Relaxed structures: Pm-3m TiRu(100) on Im-3m W(100)

1 cell of TiRu(100) on 1 of W(100), with [001] along [001]; the film is strained by +3.1% and +3.1% in the plane and −0.8% along its normal. The learned potential PET-MAD placed the film on the substrate, for up to three pairs of terminations. DFT then relaxed up to 6 Å on each side of the interface, with the rest of the substrate held and the rest of the film rigid, and the same atoms of each slab alone.

The interface (4 Ru, 4 Ti and 8 W atoms), relaxed in r2SCAN+rVV10:
16
Lattice="3.1589 0 0 0 3.1589 0 0 0 36" pbc="T T F"
W 1.586 1.579 6.572
W 0.002 0.001 7.967
W 1.58 1.579 9.617
W 0 0 11.161
W 1.579 1.579 12.757
W 3.158 3.158 14.317
W 1.579 1.579 15.93
W 3.158 3.158 17.446
Ti 1.577 1.578 19.094
Ru 3.156 3.157 20.562
Ti 1.575 1.577 22.099
Ru 3.154 3.155 23.561
Ti 1.572 1.575 25.122
Ru 3.156 3.156 26.559
Ti 1.575 1.574 28.212
Ru 3.157 3.155 29.391

The strained slab of Pm-3m TiRu(100) alone (4 Ru and 4 Ti atoms), relaxed in r2SCAN+rVV10:
8
Lattice="3.1589 0 0 0 3.1589 0 0 0 24" pbc="T T F"
Ti 1.568 1.57 6.923
Ru 3.147 3.15 8.229
Ti 1.568 1.57 9.847
Ru 3.147 3.15 11.268
Ti 1.567 1.57 12.839
Ru 3.15 3.152 14.275
Ti 1.569 1.569 15.928
Ru 3.151 3.151 17.108

The interface (4 Ru, 4 Ti and 8 W atoms), relaxed in r2SCAN+rVV10:
16
Lattice="3.1589 0 0 0 3.1589 0 0 0 36" pbc="T T F"
W 1.586 1.579 6.562
W 0.002 0.001 7.957
W 1.58 1.579 9.607
W 0 0 11.151
W 1.579 1.58 12.741
W 0 0.001 14.307
W 1.58 1.58 15.901
W 0 0.001 17.442
Ru 1.58 1.581 19.003
Ti 0 0.002 20.546
Ru 1.58 1.582 22.003
Ti 0.001 0.003 23.535
Ru 1.581 1.582 25.031
Ti 0.002 0.004 26.495
Ru 1.582 1.578 28.106
Ti 0.005 0.006 29.408

The strained slab of Pm-3m TiRu(100) alone (4 Ru and 4 Ti atoms), relaxed in r2SCAN+rVV10:
8
Lattice="3.1589 0 0 0 3.1589 0 0 0 24" pbc="T T F"
Ru 1.584 1.588 6.915
Ti 0.003 0.009 8.134
Ru 1.583 1.588 9.759
Ti 0.004 0.009 11.177
Ru 1.583 1.588 12.731
Ti 0.004 0.01 14.195
Ru 1.584 1.584 15.807
Ti 0.008 0.011 17.108
